Relaxed structures: Sr3Hf on amorphous Al2O3

The learned potential PET-MAD made the oxide and the electrode by melting and quenching. DFT then relaxed the atoms toward forces of 0.1 eV/Å.

A periodic stack of oxide and electrode (Al58Hf6O87Sr19), relaxed in r2SCAN:
170
Lattice="10.5 0 0 0 10.5 0 0 0 26.787" pbc="T T T"
O 9.165 5.513 0.233
O 0.928 6.414 0.195
Al 1.746 2.716 0.33
O 8.911 8.064 0.386
O 3.495 2.299 0.546
O 6.504 6.502 0.457
O 4.528 9.918 0.46
Al 8.664 9.928 0.472
Al 4.793 1.093 0.638
O 1.911 9.228 0.94
O 0.265 3.646 1.001
Al 5.165 5.475 1.034
O 1.09 1.21 1.198
O 3.514 5.893 1.327
Al 7.536 7.584 1.386
Al 0.053 5.353 1.507
Al 9.445 2.244 1.731
O 7.241 9.265 1.681
O 9.287 0.414 1.834
O 5.762 1.138 2.111
O 7.931 3.118 2.351
O 5.868 4.721 2.429
Al 0.446 0.481 2.703
Al 2.125 9.105 2.699
O 1.177 5.918 2.818
Al 2.877 6.242 2.933
Al 6.496 10.216 2.894
Al 7.706 4.858 2.965
O 9.433 5.185 2.981
O 7.413 6.787 2.977
Al 6.563 2.315 3.168
O 3.148 7.883 3.272
O 0.376 9.206 3.258
O 2.248 0.257 3.409
O 10.387 2.046 3.396
O 7.288 0.899 4.014
O 3.412 4.916 3.983
Al 5.219 4.635 4.101
O 5.851 9.093 4.131
O 5.188 2.84 4.199
Al 0.085 5.712 4.211
Al 6.584 7.466 4.376
O 7.138 4.36 4.583
O 5.348 6.285 4.849
Al 0.137 2.583 5.046
Al 0.098 8.772 4.959
Al 2.388 0.361 5.155
O 0.795 4.322 5.176
O 10.41 7.063 5.255
Al 8.153 0.66 5.524
Al 2.574 4.683 5.544
O 9.197 9.709 5.547
O 4.144 0.625 5.635
O 1.695 9.281 5.709
O 1.369 1.617 5.82
O 8.965 2.305 5.754
Al 5.264 9.716 5.752
Al 4.82 2.325 5.855
O 7.338 7.647 5.938
Al 7.705 3.583 6.086
O 3.567 3.475 6.327
O 2.851 6.267 6.358
Al 4.591 6.672 6.42
O 4.303 8.427 6.489
O 6.808 10.275 6.478
O 6.378 2.566 6.678
O 8.306 4.917 7.012
Al 2.441 8.198 6.995
Al 8.174 8.976 7.064
Al 7.363 6.372 7.218
O 5.682 6.033 7.622
Sr 10.365 5.951 8.021
Sr 2.232 2.388 8.076
O 8.359 7.474 8.169
Sr 6.738 1.123 8.744
Sr 0.127 9.793 9.237
Sr 5.379 4.608 9.655
Sr 2.891 7.557 10.451
Sr 7.505 8.111 10.473
Sr 10.071 2.916 11.29
Sr 3.455 0.914 11.575
Hf 10.275 6.409 11.98
Hf 7.573 5.263 12.493
Hf 0.519 9.089 12.606
Sr 2.734 4.53 13.329
Sr 7.373 1.32 13.457
Hf 8.585 7.776 13.788
Sr 4.547 8.361 13.895
Hf 9.52 5.013 14.47
Hf 0.868 7.158 14.684
Sr 0.848 0.451 15.426
Sr 6.047 5.187 15.652
Sr 1.195 4.237 17.34
Sr 8.912 7.908 17.269
Sr 3.072 7.715 17.721
Sr 7.945 2.361 17.766
Al 6.71 5.3 18.986
O 2.255 5.711 19.211
O 9.902 7.035 19.371
O 6.725 1.595 19.824
O 5.19 4.357 19.789
O 6.995 6.955 19.846
O 8.299 9.337 19.839
O 7.694 4.143 20.064
Al 0.811 6.343 20.125
Al 3.668 5.131 20.193
Al 9.485 3.739 20.313
Al 8.604 7.662 20.375
Al 7.138 0.012 20.517
Sr 10.31 0.454 20.612
Al 6.207 3.134 20.694
O 4.181 6.748 20.916
Al 5.722 7.707 20.891
O 5.596 9.55 21.02
O 0.196 4.95 21.088
O 1.485 7.417 21.368
O 2.965 4.208 21.566
O 9.492 2.704 21.722
O 4.882 1.958 21.752
O 8.094 0.446 21.881
O 9.2 7.399 22.047
Al 4.687 0.156 22.143
Al 2.992 6.846 22.35
O 6.568 7.183 22.349
O 6.224 3.908 22.433
Al 1.315 4.483 22.388
O 2.969 0.538 22.58
Al 3.252 2.551 22.579
Al 8.629 1.754 22.856
Al 0.32 7.342 22.914
O 1.556 2.865 23.038
Al 6.029 5.579 23.002
O 3.384 8.392 23.215
O 1.586 6.008 23.294
O 0.622 9.133 23.338
Al 5.774 2.3 23.444
O 4.389 6.076 23.49
Al 8.074 7.409 23.498
O 5.615 0.382 23.628
Al 2.292 9.74 23.61
O 9.966 1.027 23.784
O 8.138 9.141 24.011
O 7.427 2.13 24.071
O 4.199 2.875 24.099
O 7.193 6.008 24.327
Al 9.755 9.837 24.326
Al 0.491 2.388 24.352
O 9.754 7.151 24.473
Al 4.399 7.545 24.464
O 10.157 3.83 24.727
Al 6.625 9.857 24.716
O 5.715 8.437 24.988
O 2.403 9.879 25.345
O 1.385 1.724 25.656
Al 7.394 2.041 25.913
Al 4.155 3.257 25.88
Al 6.793 5.364 25.879
O 3.36 7.329 25.888
O 7.55 3.865 25.966
O 10.132 9.948 26.043
O 7.464 0.173 26.074
O 2.524 4.184 26.142
O 5.62 2.057 26.169
Al 9.317 3.877 26.225
O 5.101 4.774 26.201
Al 9.906 6.949 26.211
Al 1.199 0.119 26.558
Al 2.549 5.882 26.564
Al 3.267 8.978 26.623
O 8.989 2.188 26.772

A periodic stack of oxide and electrode (Al58Hf6O87Sr19), relaxed in r2SCAN:
170
Lattice="10.5 0 0 0 10.5 0 0 0 25.779" pbc="T T T"
O 7.3 3.022 0.156
O 6.872 8.035 0.385
O 2.301 10.217 0.402
O 2.469 2.156 0.585
Al 8.401 1.702 0.698
Al 2.172 8.262 0.713
Al 0.446 10.375 0.826
O 4.065 8.29 0.88
O 0.121 3.581 1.144
O 5.196 4.081 1.072
Al 6.934 4.717 1.172
Al 1.344 5.082 1.294
O 0.605 8.754 1.62
O 2.108 6.764 1.698
Al 2.609 1.025 2.024
O 10.288 5.798 2.014
Al 7.178 7.771 2.14
O 8.677 1.237 2.308
O 6.591 6.138 2.279
O 0.884 0.848 2.386
Al 9.608 4.203 2.432
Al 4.156 3.866 2.495
O 7.865 4.117 2.536
O 2.588 4.586 2.48
Al 10.461 7.455 2.625
Al 4.321 8.607 2.601
O 3.798 2.139 2.947
O 6.057 8.979 2.888
O 8.726 7.912 3.037
O 3.372 9.998 3.243
Al 10.005 1.4 3.417
Al 2.483 6.181 3.425
O 3.943 7.241 3.705
O 10.041 3.2 3.842
O 5.073 4.483 3.936
Al 6.954 5.121 3.905
O 1.024 7.123 4.029
Al 4.393 1.712 4.527
O 8.832 5.68 4.532
Al 6.297 9.795 4.46
O 6.047 1.037 4.636
O 6.658 6.769 4.81
Al 8.364 7.427 4.814
O 9.88 0.535 4.894
O 2.472 5.086 4.89
Al 3.211 9.736 5.114
O 7.472 3.697 5.198
Al 9.216 4.068 5.165
Al 5.001 7.208 5.187
O 7.655 9.209 5.343
O 4.92 9.04 5.385
O 3.255 0.934 5.608
Al 4.037 4.519 5.6
Al 0.951 7.573 5.741
Al 6.612 2.338 5.822
O 9.764 8.103 5.816
O 4.856 2.868 5.907
Al 9.252 9.848 5.924
O 2.175 8.741 6.01
Al 1.425 4.697 6.276
O 4.486 6.043 6.366
O 10.295 4.11 6.505
O 2.733 3.68 6.907
O 1.18 6.317 6.977
Al 3.42 1.992 7.223
O 7.166 1.738 7.33
O 9.012 10.278 7.601
Sr 6.565 9.633 7.954
Al 8.705 1.443 8.31
Sr 9.48 5.719 8.337
Sr 3.216 6.853 8.359
Sr 6.087 3.277 9.296
Sr 1.245 2.973 9.718
Sr 10.141 9.494 9.785
Sr 3.611 0.053 10.524
Hf 8.932 1.832 11.179
Sr 6.346 7.132 11.589
Hf 8.674 4.484 11.908
Hf 0.636 0.605 12.792
Sr 10.452 7.264 12.945
Sr 5.89 2.365 12.985
Hf 8.434 10.231 13.101
Sr 2.034 3.91 13.37
Hf 9.172 2.465 14.072
Hf 7.502 5.184 14.249
Sr 3.564 8.955 14.237
Sr 0.075 9.63 16.142
Sr 6.841 8.692 16.478
Sr 6.635 2.247 16.743
Sr 10.027 4.92 16.7
Sr 2.608 1.774 16.842
Sr 3.953 5.8 16.964
Al 3.175 9.224 17.728
O 1.663 10.233 18.191
O 4.712 1.962 18.365
O 6.993 0.336 18.49
O 8.106 8.461 18.628
Al 8.914 2.733 18.973
O 9.723 1.047 19.082
O 2.276 2.625 19.119
O 10.205 3.983 19.095
O 4.624 4.62 19.137
O 4.321 9.809 19.237
Al 5.463 0.664 19.261
Al 8.452 10.141 19.296
Al 3.946 3.029 19.537
Al 0.695 0.127 19.589
O 5.593 7.302 19.736
Al 7.421 7.387 19.79
Al 1.149 3.609 19.972
Sr 0.519 6.892 20.037
Al 5.597 5.575 20.166
O 7.384 5.58 20.172
O 10.089 9.319 20.155
Al 4.33 8.435 20.314
O 2.046 5.068 20.384
O 2.661 8.117 20.785
O 5.665 1.515 20.859
O 8.23 2.892 20.875
O 7.967 10.456 21.024
O 1.502 0.284 21.228
O 3.853 3.212 21.38
Al 8.312 4.612 21.37
O 7.983 7.936 21.356
Al 7.341 1.493 21.534
O 0.811 2.953 21.645
Al 3.242 4.869 21.629
O 9.887 5.285 21.748
O 4.875 5.621 21.82
O 5.231 9 21.815
Al 9.241 9.368 21.834
Al 1.764 9.118 21.903
Al 0.856 1.401 22.498
Al 4.932 2.267 22.481
O 0.232 8.372 22.463
Al 6.803 8.472 22.556
Al 0.559 4.387 22.675
O 9.842 0.509 22.826
O 7.497 4.798 22.97
O 2.157 5.217 22.988
Al 4.222 9.781 23.052
O 6.568 1.459 23.163
O 3.956 1.004 23.277
Al 5.735 5.422 23.437
O 2.65 9.258 23.354
O 8.157 9.189 23.507
O 6.502 7.138 23.713
O 5.148 3.689 23.841
O 1.608 1.856 24.044
O 10.182 3.887 24.152
Al 0.23 7.927 24.195
Al 8.776 4.957 24.253
O 9.436 6.711 24.35
Al 9.171 0.029 24.415
O 5.367 9.415 24.37
Al 6.188 0.487 24.643
Al 2.668 5.871 24.577
O 4.407 6.319 24.619
Al 7.858 7.294 24.901
Al 3.03 1.143 24.982
O 1.721 7.353 24.958
O 10.278 9.354 25.125
Al 5.202 7.847 25.321
O 7.726 0.409 25.435
O 4.928 1.385 25.546
Al 0.903 2.884 25.466
Al 5.548 3.03 25.471
O 1.923 4.604 25.491
O 7.633 5.542 25.521
O 10.048 1.292 25.679

A periodic stack of oxide and electrode (Al58Hf6O87Sr19), relaxed in r2SCAN:
170
Lattice="10.5 0 0 0 10.5 0 0 0 27.5993" pbc="T T T"
O 8.324 8.275 0.168
O 6.184 10.471 0.294
O 0.708 0.978 0.384
O 8.319 1.982 0.575
O 5.701 7.336 0.557
Al 6.479 5.789 0.787
Al 6.655 8.783 0.762
Al 9.409 7.078 0.926
Al 2.351 1.179 1.141
Al 3.455 5.987 1.323
Al 9.879 1.706 1.372
O 4.959 4.902 1.416
Al 1.885 8.649 1.493
Al 7.154 0.874 1.659
O 7.974 6.263 1.799
O 0.435 7.602 1.82
O 3.06 2.58 1.93
O 5.994 2.085 2.173
Al 4.744 3.247 2.299
O 2.199 5.14 2.332
O 3.175 7.603 2.274
O 2.081 10.266 2.278
O 0.236 2.839 2.449
O 6.942 9.479 2.391
O 8.904 0.688 2.495
Al 1.032 6.293 3.004
Al 2.202 3.399 3.288
O 10.02 5.499 3.303
Al 8.317 5.869 3.464
Al 9.963 3.667 3.858
O 4.04 3.842 3.855
Al 1.868 0.094 4.022
Al 6.904 8.896 4.028
Al 3.478 7.784 4.087
Al 9.186 0.543 4.188
O 8.129 4.233 4.19
O 2.422 1.717 4.362
O 1.643 7.165 4.42
O 7.871 7.32 4.409
O 5.297 8.293 4.461
O 1.104 4.041 4.617
O 0.215 10.159 4.678
O 9.667 2.117 4.849
O 2.985 9.427 4.751
O 7.673 10.358 4.939
O 3.987 6.408 5.316
Al 4.337 4.648 5.386
O 5.212 1.483 5.695
Al 3.546 1.891 5.772
Al 7.496 4.094 5.873
Al 1.002 7.181 6.071
Al 5.212 7.481 6.079
O 5.859 4.56 6.198
Al 8.248 7.082 6.186
Al 6.728 0.908 6.257
Al 1.467 4.137 6.334
O 9.823 7.909 6.266
O 3.186 3.606 6.363
Al 0.021 9.566 6.396
Al 3.086 9.627 6.527
Al 9.596 2.064 6.629
O 7.81 2.433 6.595
O 8.479 5.394 6.608
O 6.769 7.752 6.833
O 2.788 0.774 6.937
O 1.569 8.728 6.875
O 1.209 5.744 6.98
O 4.39 8.663 7.168
O 9.897 0.435 7.262
O 0.34 3.132 7.263
O 6.746 10.402 7.675
Al 6.019 8.864 8.272
Sr 9.85 5.162 8.661
Sr 5.588 4.32 8.924
Sr 1.674 1.63 8.968
Sr 2.898 7.61 9.397
Sr 8.527 10.397 9.384
Hf 6.243 7.365 10.779
Sr 5.264 0.254 11.73
Sr 8.698 3.108 11.972
Sr 9.629 7.334 12.049
Sr 2.392 4.426 12.253
Hf 5.927 5.369 12.829
Hf 4.004 7.594 12.866
Sr 1.43 0.208 13.103
Hf 6.674 8.006 13.789
Hf 4.573 9.259 15.172
Sr 4.513 2.617 15.296
Sr 8.154 0.428 15.373
Hf 4.878 6.313 15.363
Sr 8.307 4.889 15.529
Sr 1.403 7.371 15.459
Sr 7.264 7.928 17.467
Sr 0.606 2.306 18.36
Sr 3.886 10.093 18.705
Sr 5.021 4.945 19.128
O 9.043 1.565 19.283
Sr 0.899 6.665 19.292
Al 8.492 10.354 19.564
O 2.138 8.656 20.246
O 6.455 3.235 20.311
Al 7.955 2.336 20.409
O 9.913 9.511 20.509
O 6.693 6.012 20.714
O 9.452 6.633 20.693
O 4.653 0.952 20.844
O 1.206 2.681 20.763
O 3.212 6.124 20.756
Al 1.13 10.029 20.822
O 5.022 8.572 20.922
O 7.38 0.696 20.975
Al 2.685 1.693 21.13
Al 8.285 5.372 21.141
O 3.642 3.402 21.188
O 8.989 3.669 21.189
Al 3.354 7.845 21.163
Al 5.228 2.57 21.321
Al 6.318 7.485 21.545
Al 5.943 10.233 21.488
Al 9.305 8.197 21.564
O 7.606 8.607 21.786
Al 0.125 3.339 21.907
Al 2.795 4.843 21.908
O 0.951 4.943 22.292
O 0.945 10.001 22.618
O 8.45 5.692 22.93
O 2.934 7.844 22.885
O 2.872 1.327 22.951
O 10.422 7.672 22.982
O 5.45 2.567 23.072
O 5.819 7.132 23.237
O 5.362 10.22 23.15
Al 10.236 5.942 23.28
O 3.749 5.162 23.434
O 0.226 2.465 23.452
Al 1.381 8.515 23.717
Al 1.371 0.814 23.774
Al 4.12 6.882 23.837
Al 4.448 1.232 23.865
Al 7.15 6.195 24.103
Al 4.925 3.902 24.178
O 6.181 4.923 24.701
Al 5.487 9.335 24.72
O 3.839 2.753 24.95
O 10.424 5.146 24.853
O 1.841 9.814 24.883
Al 0.156 3.22 25.125
O 1.667 7.154 25.139
O 4.287 7.988 25.241
O 7.023 9.075 25.349
O 4.707 0.273 25.387
O 8.298 6.755 25.356
O 1.166 1.572 25.499
O 9.075 3.424 25.938
Al 8.5 8.524 25.975
O 9.929 9.487 25.95
Al 2.611 2.521 26.134
O 1.565 3.95 26.212
Al 8.938 5.267 26.176
Al 1.216 5.746 26.255
Al 2.815 7.939 26.268
Al 0.882 10.31 26.398
O 6.108 2.441 26.52
Al 5.184 1.053 26.882
Al 7.629 3.047 26.952
O 3.396 1.416 27.316
O 7.505 4.829 27.285
O 10.17 6.032 27.27
O 2.68 6.42 27.336
O 2.054 9.12 27.394

A periodic stack of oxide and electrode (Al58Hf6O87Sr19), relaxed in r2SCAN:
170
Lattice="10.5 0 0 0 10.5 0 0 0 26.0165" pbc="T T T"
O 0.428 1.386 -0.001
O 8.324 2.744 0.177
O 9.379 5.432 0.161
O 8.548 0.02 0.386
O 5.6 2.99 0.414
Al 8.127 6.653 0.658
O 3.957 7.923 0.663
Al 5.342 4.792 0.781
O 6.309 6.332 0.763
Al 5.828 8.04 1.156
O 3.603 4.716 1.267
Al 7.035 2.764 1.384
O 1.103 6.435 1.409
O 4.535 0.625 1.496
Al 0.725 2.189 1.588
O 7.82 8.203 1.56
Al 2.592 7.444 1.713
Al 2.892 10.459 1.734
O 1.171 3.823 1.767
Al 8.499 0.466 2.029
O 6.656 4.245 2.206
O 6.952 1.27 2.366
O 9.771 1.641 2.404
O 1.979 1.245 2.496
O 8.745 6.116 2.544
O 2.227 9.015 2.593
O 5.533 8.971 2.644
Al 2.432 4.654 2.692
Al 0.035 6.026 2.849
Al 5.519 0.269 3
O 3.026 6.426 3.093
Al 8.807 8.176 3.102
Al 7.198 5.471 3.33
O 9.042 9.929 3.284
O 10.495 7.697 3.525
O 5.718 6.404 3.612
O 3.336 3.581 3.812
Al 10.195 0.883 3.983
O 4.151 0.804 4.098
O 0.945 5.137 4.051
Al 2.613 1.948 4.176
Al 6.12 8.331 4.221
Al 1.249 8.774 4.153
Al 4.138 6.474 4.425
O 7.761 7.697 4.45
O 0.861 2.105 4.646
O 6.427 10.135 4.582
O 7.731 4.942 4.92
O 8.935 1.563 5.023
O 0.393 10.07 5.013
O 4.724 7.933 5.222
Al 7.593 0.542 5.523
Al 3.991 3.864 5.503
O 2.218 8.377 5.556
O 3.212 5.459 5.657
Al 4.743 1.08 5.814
Al 1.373 5.19 5.784
O 3.435 2.28 5.942
Al 7.94 6.568 5.93
O 6.417 1.835 5.981
Al 10.111 2.626 6.034
Al 7.102 3.609 5.998
O 5.502 4.297 6.224
Al 3.779 8.783 6.383
O 0.846 3.763 6.72
Al 10.297 10.263 6.719
O 8.464 10.137 6.802
O 8.6 3.344 6.888
O 0.818 6.372 6.899
O 4.391 10.292 6.895
Al 1.565 7.856 7.216
O 0.08 1.401 7.297
O 3.239 7.929 7.833
O 0.5 9.104 7.787
Hf 7.775 8.441 7.949
Sr 5.016 5.959 8.15
Al 1.167 2.585 8.3
Sr 9.635 5.367 8.429
Sr 7.904 1.787 8.757
Sr 4.404 9.524 9.409
Sr 10.481 9.43 10.197
Hf 7.384 7.482 10.436
Sr 3.902 2.832 10.597
Sr 10.424 2.887 11.601
Hf 7.26 4.888 11.558
Sr 1.998 6.159 11.825
Sr 6.909 0.524 12.604
Sr 5.312 7.321 13.295
Sr 9.232 7.146 13.642
Sr 2.144 10.438 13.764
Hf 7.967 3.791 14.049
Sr 4.367 3.486 14.482
Hf 9.495 1.471 14.675
Hf 0.327 3.887 14.817
Sr 2.26 6.609 16.539
Sr 6.555 6.285 16.888
Al 9.806 5.293 17.036
Sr 4.808 10.144 17.11
Sr 7.807 2.709 17.331
Sr 1.543 2.126 17.502
Sr 9.698 9.186 17.539
O 0.153 6.728 17.772
O 8.307 5.178 18.191
O 0.502 0.249 19.074
O 3.334 0.457 19.146
Al 0.431 6.921 19.502
O 8.474 1.939 19.631
O 1.995 8.132 19.57
Al 1.939 9.904 19.661
O 0.724 2.815 19.824
O 9.751 8.258 19.796
Al 8.146 5.49 19.921
Al 10.12 1.489 20.004
O 5.543 2.455 19.999
O 1.85 5.702 19.951
Al 4.014 1.602 20.294
O 7.186 7.009 20.328
O 9.814 5.734 20.526
Al 7.206 2.552 20.622
O 3.295 3.231 20.625
Al 1.673 4.042 20.591
O 7.029 4.319 20.662
Al 2.859 6.975 20.765
Al 4.96 4.05 20.869
O 4.453 5.766 20.869
Al 8.486 8.157 20.968
O 4.298 8.2 21.22
Al 5.675 7.001 21.313
O 7.641 9.549 21.492
O 2.152 10.173 21.453
O 9.957 0.83 21.699
O 4.505 0.756 21.836
Al 3.79 9.646 22.101
O 7.16 1.724 22.199
O 1.008 4.427 22.19
Al 10.479 6.027 22.236
O 1.541 7.211 22.205
Al 8.306 0.359 22.348
O 9.078 7.315 22.415
Al 0.987 0.514 22.503
O 5.246 3.557 22.645
O 6.282 6.46 22.905
Al 5.517 1.764 22.956
O 1.583 1.914 23.429
Al 0.717 3.502 23.643
Al 5.705 4.931 23.733
O 9.663 5.358 23.724
Al 8.089 6.479 23.657
Al 1.687 8.286 23.685
O 3.486 8.882 23.703
O 1.07 9.986 23.907
O 8.428 0.122 24.084
O 9.659 2.789 24.156
O 5.175 1.01 24.478
O 7.302 4.884 24.479
Al 1.823 0.947 25.001
Al 8.803 4.133 24.995
O 1.441 4.495 25.009
O 4.514 4.882 25.016
O 1.195 7.349 25.002
O 8.154 7.624 25.062
Al 9.205 1.369 25.297
Al 4.161 9.145 25.334
Al 7.742 9.375 25.287
O 3.003 2.316 25.665
Al 3.022 4.098 25.703
Al 0.558 5.935 25.718
O 5.956 9.116 25.682
O 2.819 10.24 25.948
Al 4.606 1.624 26.005

A periodic stack of oxide and electrode (Al58Hf6O87Sr19), relaxed in r2SCAN:
170
Lattice="10.5 0 0 0 10.5 0 0 0 25.4905" pbc="T T T"
O 10.372 9.996 0.003
O 7.973 8.213 0.062
Al 10.263 3.137 0.347
O 7.395 5.501 0.604
O 2.297 5.828 0.558
Al 0.65 6.198 0.701
O 4.76 1.295 1.041
O 1.505 2.995 0.973
O 3.375 9.262 1.127
O 9.389 1.742 1.163
O 4.394 4.351 1.179
O 10.232 4.757 1.3
Al 7.574 1.547 1.414
O 6.721 3.133 1.42
O 6.925 10.41 1.383
Al 10.29 0.24 1.631
Al 5.113 10.092 1.691
O 0.733 7.653 1.823
Al 7.641 8.806 1.764
Al 4.984 2.832 2.043
Al 3.205 5.407 1.957
O 5.87 8.421 2.07
Al 2.377 8.298 2.274
O 1.254 0.774 2.399
Al 7.428 5.652 2.384
O 9.279 9.491 2.483
O 8.262 7.244 2.609
Al 1.953 2.724 2.686
O 3.494 7 2.705
Al 10.02 4.453 3.041
Al 9.906 7.778 3.108
O 7.709 1.582 3.231
O 5.924 5.777 3.198
Al 5.162 7.297 3.201
O 8.289 4.372 3.291
O 2.453 4.535 3.312
O 4.513 10.448 3.372
Al 2.731 0.495 3.463
O 0.385 3.05 3.695
O 5.553 3.047 3.739
O 10.385 6.01 3.691
O 2.076 9.232 3.738
Al 7.41 3.125 4.227
Al 8.369 0.678 4.56
O 5.263 8.12 4.772
Al 5.356 9.901 4.832
O 10.277 8.127 4.912
O 10.031 0.23 5.013
O 1.94 0.968 5.048
Al 4.981 4.068 5.05
Al 0.081 1.981 5.127
Al 2.536 4.87 5.09
Al 0.994 9.625 5.142
O 7.072 10.216 5.204
O 8.712 2.314 5.332
O 4.141 5.662 5.301
Al 10.366 6.366 5.391
O 3.388 3.368 5.672
O 6.613 4.014 5.734
O 1.295 5.619 6.069
Al 4.838 7.059 6.135
O 4.52 10.494 6.208
O 8.972 5.857 6.33
Al 2.566 1.971 6.526
Sr 8.102 8.294 6.455
O 0.795 2.512 6.65
O 1.666 9.347 6.73
O 6.341 6.618 6.92
Al 7.348 5.115 7.027
O 3.903 7.912 7.311
Al 3.388 9.722 7.378
Sr 6.19 1.328 7.482
Sr 10.308 4.296 7.902
Sr 0.228 0.545 8.334
Sr 1.698 7.466 8.393
Sr 5.508 7.453 9.251
Sr 3.732 3.798 9.861
Hf 3.389 0.34 10.094
Hf 8.707 8.71 10.19
Sr 7.563 3.861 10.7
Hf 6.232 0.005 10.782
Hf 0.893 9.457 11.183
Hf 8.893 0.515 11.739
Hf 3.68 8.748 12.026
Sr 0.4 6.195 12.06
Sr 1.104 2.392 12.179
Sr 7.219 8.1 13.244
Sr 4.607 1.247 13.717
Sr 4.001 5.358 14.002
Sr 0.764 9.794 14.405
Sr 8.304 3.139 14.628
Sr 4.542 8.477 16.44
Sr 1.204 3.191 16.783
Sr 5.614 3.016 17.744
Al 3.426 5.387 17.775
Sr 1.133 9.036 18.169
O 3.304 3.636 18.379
Al 8.773 4.179 18.473
O 7.077 4.734 18.823
O 4.064 8.655 18.906
O 8.704 2.292 19.062
O 9.629 7.965 19.126
O 7.054 9.928 19.066
O 4.385 5.979 19.198
O 0.8 2.94 19.265
O 1.711 6.848 19.253
O 0.86 0.354 19.635
Al 7.572 1.068 19.68
Al 6.091 5.869 19.679
Al 8.106 8.567 19.669
Al 5.496 9.223 19.709
Al 2.469 3.005 19.772
O 6.506 7.628 19.791
O 6.045 1.854 19.888
O 9.841 5.15 19.893
Al 10.169 1.627 19.969
Al 0.105 6.755 19.987
Al 3.217 7.427 20.008
O 3.148 1.57 20.645
O 8.868 0.346 20.688
Al 2.056 0.14 20.881
O 2.312 8.864 20.89
Al 0.321 4.109 20.968
O 2.122 4.238 21.036
O 5.044 10.19 21.122
Al 4.882 1.696 21.192
O 6.528 5.622 21.444
O 8.212 8.387 21.417
O 10.343 2.509 21.501
O 4.789 3.628 21.561
O 3.677 6.657 21.559
Al 3.517 4.891 21.843
O 0.359 7.098 21.801
Al 7.009 7.244 22.043
Al 8.834 9.917 22.229
Al 6.371 4.06 22.334
O 7.748 2.944 22.412
Al 1.325 8.585 22.416
O 1.281 10.47 22.461
O 10.158 4.675 22.613
O 5.583 8.069 22.722
Al 5.559 9.877 22.808
O 5.539 1.442 22.859
O 7.275 10.165 23.021
Al 9.57 2.981 23.073
Al 9.821 6.306 23.104
O 10.025 8.995 23.233
O 9.254 1.041 23.339
Al 7.429 1.415 23.329
Al 4.096 7.081 23.346
O 8.017 6.622 23.418
O 3.485 5.321 23.538
O 2.695 8.306 23.712
Al 0.419 0.537 23.976
O 6.072 4.253 24.097
O 0.606 2.434 24.243
O 4.707 10.193 24.375
O 3.83 2.834 24.576
Al 5.08 1.502 24.721
O 8.922 3.586 24.736
O 10.36 6.886 24.75
O 2.125 0.542 24.812
O 5.2 6.611 24.791
Al 4.456 4.697 24.866
Al 9.593 8.53 24.89
Al 3.123 9.611 24.899
O 6.903 1.805 24.959
Al 2.245 2.281 25.045
Al 6.987 6.784 24.952
Al 7.274 3.808 25.351
